Relaxed surfaces of MnRhB2 (P21/c)

Miller indices refer to the conventional cell with roughly a = 4.4 Å, b = 7.7 Å, c = 4.4 Å, beta = 93.1°. A slab's termination, or an adsorbate's site, needn't be the most stable one. Unless it was free, the lattice is the bulk crystal's, which may come from another functional.

A (100) slab (16 B, 8 Mn and 8 Rh atoms, net moment 20 μB), relaxed in RPBE:
32
Lattice="4.3927 0 0 0 7.8078 0 0 0 22.0301" pbc="T T F"
B 0.589 0.615 7.291
Rh 2.827 1.088 7.339
Rh 0.631 2.816 7.339
B 2.785 3.289 7.291
B 3.846 4.502 8.085
B 1.65 7.21 8.085
Mn 1.732 5.02 8.29
Mn 3.929 6.692 8.29
B 2.759 0.514 9.366
Mn 0.531 1.125 9.424
Mn 2.727 2.779 9.424
B 0.563 3.39 9.366
Rh 3.851 5.014 10.383
Rh 1.654 6.698 10.383
B 1.647 4.424 10.452
B 3.843 7.288 10.452
B 0.489 0.52 11.578
Rh 2.677 1.11 11.647
Rh 0.481 2.794 11.647
B 2.685 3.384 11.578
Mn 1.604 5.029 12.606
Mn 3.801 6.683 12.606
B 3.769 4.418 12.664
B 1.573 7.294 12.664
Mn 0.403 1.116 13.741
Mn 2.599 2.788 13.741
B 2.682 0.598 13.945
B 0.485 3.306 13.945
B 1.547 4.518 14.739
Rh 3.701 4.992 14.691
Rh 1.504 6.72 14.691
B 3.743 7.193 14.739

A (100) slab with O added as an adsorbate (32 B, 16 Mn, 1 O and 16 Rh atoms, net moment 39.4 μB), relaxed in RPBE with the first 32 atoms held:
65
Lattice="-8.7855 0 0 -4.3927 -7.8078 0 0 0 22.0301" pbc="T T F"
B -12.59 -7.193 6.041
B -8.197 -7.193 6.041
B -10.393 -4.518 6.041
B -6 -4.518 6.041
Rh -10.351 -6.72 6.089
Rh -5.958 -6.72 6.089
Rh -8.155 -4.992 6.089
Rh -3.762 -4.992 6.089
B -9.332 -3.306 6.835
B -4.939 -3.306 6.835
B -7.135 -0.598 6.835
B -2.743 -0.598 6.835
Mn -7.053 -2.788 7.04
Mn -2.66 -2.788 7.04
Mn -9.25 -1.116 7.04
Mn -4.857 -1.116 7.04
B -10.419 -7.294 8.116
B -6.026 -7.294 8.116
B -8.223 -4.418 8.116
B -3.83 -4.418 8.116
Mn -8.254 -6.683 8.174
Mn -3.862 -6.683 8.174
Mn -10.451 -5.029 8.174
Mn -6.058 -5.029 8.174
Rh -9.327 -2.794 9.133
Rh -4.935 -2.794 9.133
Rh -7.131 -1.11 9.133
Rh -2.738 -1.11 9.133
B -7.139 -3.384 9.202
B -2.746 -3.384 9.202
B -4.943 -0.52 9.202
B -0.55 -0.52 9.202
B -8.303 -7.286 10.318
B -10.495 -4.42 10.325
B -6.101 -4.427 10.319
B -12.687 -7.298 10.367
Rh -10.504 -6.711 10.403
Rh -6.108 -6.694 10.358
Rh -8.317 -5.014 10.39
Rh -3.901 -5.029 10.424
Mn -7.185 -2.777 11.341
B -9.4 -3.377 11.411
B -5.009 -3.399 11.398
Mn -2.772 -2.779 11.352
Mn -9.396 -1.095 11.412
Mn -4.994 -1.126 11.361
B -7.232 -0.536 11.439
B -2.827 -0.522 11.403
Mn -8.374 -6.698 12.467
Mn -10.549 -5.031 12.478
Mn -6.189 -5.026 12.467
B -6.181 -7.221 12.56
Mn -3.985 -6.686 12.632
B -10.446 -7.208 12.67
B -8.293 -4.507 12.69
B -3.867 -4.505 12.693
Rh -9.45 -2.818 13.439
Rh -5.036 -2.845 13.418
B -7.193 -3.31 13.457
B -2.814 -3.291 13.487
Rh -7.154 -1.124 13.479
Rh -2.891 -1.089 13.454
B -5.016 -0.607 13.504
B -0.787 -0.55 13.738
O -4.282 -7.587 14.43

A (100) slab (32 B, 16 Mn and 16 Rh atoms, net moment 39.6 μB), relaxed in RPBE with the first 32 atoms held:
64
Lattice="-8.7855 0 0 -4.3927 -7.8078 0 0 0 22.0301" pbc="T T F"
B -12.59 -7.193 6.041
B -8.197 -7.193 6.041
B -10.393 -4.518 6.041
B -6 -4.518 6.041
Rh -10.351 -6.72 6.089
Rh -5.958 -6.72 6.089
Rh -8.155 -4.992 6.089
Rh -3.762 -4.992 6.089
B -9.332 -3.306 6.835
B -4.939 -3.306 6.835
B -7.135 -0.598 6.835
B -2.743 -0.598 6.835
Mn -7.053 -2.788 7.04
Mn -2.66 -2.788 7.04
Mn -9.25 -1.116 7.04
Mn -4.857 -1.116 7.04
B -10.419 -7.294 8.116
B -6.026 -7.294 8.116
B -8.223 -4.418 8.116
B -3.83 -4.418 8.116
Mn -8.254 -6.683 8.174
Mn -3.862 -6.683 8.174
Mn -10.451 -5.029 8.174
Mn -6.058 -5.029 8.174
Rh -9.327 -2.794 9.133
Rh -4.935 -2.794 9.133
Rh -7.131 -1.11 9.133
Rh -2.738 -1.11 9.133
B -7.139 -3.384 9.202
B -2.746 -3.384 9.202
B -4.943 -0.52 9.202
B -0.55 -0.52 9.202
B -12.687 -7.29 10.329
B -8.295 -7.288 10.329
B -10.492 -4.424 10.327
B -6.099 -4.425 10.327
Rh -10.501 -6.699 10.4
Rh -6.104 -6.699 10.397
Rh -8.304 -5.015 10.4
Rh -3.91 -5.015 10.4
B -9.406 -3.388 11.412
B -5.013 -3.389 11.413
Mn -7.178 -2.781 11.358
Mn -2.784 -2.782 11.357
Mn -9.373 -1.124 11.357
Mn -4.981 -1.123 11.358
B -7.209 -0.518 11.413
B -2.816 -0.516 11.413
Mn -8.377 -6.691 12.491
Mn -3.982 -6.691 12.49
Mn -10.572 -5.019 12.49
Mn -6.18 -5.02 12.49
B -10.49 -7.205 12.701
B -6.095 -7.208 12.697
B -8.293 -4.505 12.697
B -3.9 -4.502 12.696
Rh -9.464 -2.814 13.438
Rh -5.074 -2.815 13.438
Rh -7.27 -1.085 13.44
Rh -2.876 -1.088 13.439
B -7.231 -3.29 13.488
B -2.838 -3.288 13.488
B -5.035 -0.613 13.49
B -0.641 -0.615 13.489
